Relaxed structures: Pbca PdSe2(001) on Fm-3m GeTe(100)

1 cell of PdSe2(001) on 2 of GeTe(100), with [010] along [001]; the film is strained by +2.9% and +0.7% in the plane and −3.6% along its normal. The learned potential PET-MAD placed the film on the substrate, for up to three pairs of terminations. DFT then relaxed up to 6 Å on each side of the interface, with the rest of the substrate held and the rest of the film rigid, and the same atoms of each slab alone.

The interface (16 Ge, 12 Pd, 24 Se and 16 Te atoms), relaxed in r2SCAN+rVV10:
68
Lattice="4.2036 4.2036 0 -4.2036 4.2036 0 0 0 57.6" pbc="T T F"
Te 0.001 4.084 7.005
Te 0.001 8.287 7.005
Ge -2.101 2.269 7.177
Ge 2.103 2.268 7.177
Ge -0.004 0.091 9.839
Ge -0.004 4.295 9.839
Te -2.101 6.205 9.959
Te 2.103 6.205 9.959
Te 0 0 12.982
Ge -2.102 2.102 12.982
Ge 2.102 2.102 12.982
Te 0 4.204 12.982
Ge 0 0 15.954
Te -2.102 2.102 15.954
Te 2.102 2.102 15.954
Ge 0 4.204 15.954
Te 0 0 18.926
Ge -2.102 2.102 18.926
Ge 2.102 2.102 18.926
Te 0 4.204 18.926
Ge 0 0 21.899
Te -2.102 2.102 21.899
Te 2.102 2.102 21.899
Ge 0 4.204 21.899
Te -0.011 4.168 24.9
Te 0 8.356 24.881
Ge -2.088 2.237 25.036
Ge 2.091 2.256 24.999
Ge 0.052 0.2 27.744
Te 2.073 2.1 27.848
Ge -0.01 4.468 27.781
Te 2.133 6.264 27.901
Se -3.782 3.904 30.649
Se -0.529 4.86 30.657
Pd -1.657 2.77 31.29
Pd 2.543 2.779 31.308
Se 0.451 1.687 31.99
Se 1.458 4.888 31.999
Se -1.652 3.749 34.337
Se -0.679 6.98 34.336
Pd 0.436 0.663 35.013
Pd 0.436 4.866 35.012
Se -1.675 1.778 35.693
Se 1.557 2.747 35.695
Se -3.781 3.884 38.065
Se -0.549 4.851 38.059
Pd -1.669 2.768 38.745
Pd 2.535 2.767 38.744
Se 0.44 1.654 39.427
Se 1.415 4.886 39.428
Se -1.658 3.751 41.797
Se -0.682 6.987 41.793
Pd 0.436 0.663 42.478
Pd 0.436 4.866 42.476
Se -1.675 1.778 43.157
Se 1.557 2.747 43.16
Se -3.781 3.884 45.53
Se -0.549 4.851 45.524
Pd -1.669 2.768 46.21
Pd 2.535 2.767 46.208
Se 0.442 1.643 46.87
Se 1.411 4.877 46.869
Se -1.682 3.711 49.25
Se -0.715 6.951 49.25
Pd 0.398 0.656 49.862
Pd 0.43 4.824 49.863
Se -1.712 1.75 50.609
Se 1.528 2.717 50.608

The strained slab of Pbca PdSe2(001) alone (12 Pd and 24 Se atoms), relaxed in r2SCAN+rVV10:
36
Lattice="4.2036 4.2036 0 -4.2036 4.2036 0 0 0 33.6" pbc="T T F"
Se -3.797 3.828 6.805
Se -0.581 4.816 6.805
Pd -1.691 2.75 7.551
Pd 2.544 2.719 7.55
Se 0.436 1.61 8.151
Se 1.404 4.845 8.152
Se -1.65 3.738 10.528
Se -0.678 6.97 10.527
Pd 0.438 0.653 11.203
Pd 0.438 4.857 11.201
Se -1.673 1.768 11.882
Se 1.559 2.737 11.885
Se -0.547 4.841 14.249
Se -3.779 3.874 14.255
Pd -1.667 2.758 14.935
Pd 2.537 2.757 14.933
Se 0.441 1.644 15.616
Se 1.416 4.876 15.617
Se -1.656 3.741 17.986
Se -0.68 6.977 17.983
Pd 0.438 0.653 18.667
Pd 0.438 4.857 18.666
Se -1.673 1.768 19.347
Se 1.559 2.737 19.349
Se -3.779 3.874 21.719
Se -0.547 4.841 21.713
Pd -1.667 2.758 22.399
Pd 2.537 2.757 22.398
Se 0.443 1.633 23.06
Se 1.413 4.867 23.059
Se -1.68 3.701 25.439
Se -0.714 6.941 25.44
Pd 0.4 0.646 26.052
Pd 0.432 4.814 26.052
Se -1.71 1.74 26.798
Se 1.529 2.707 26.797
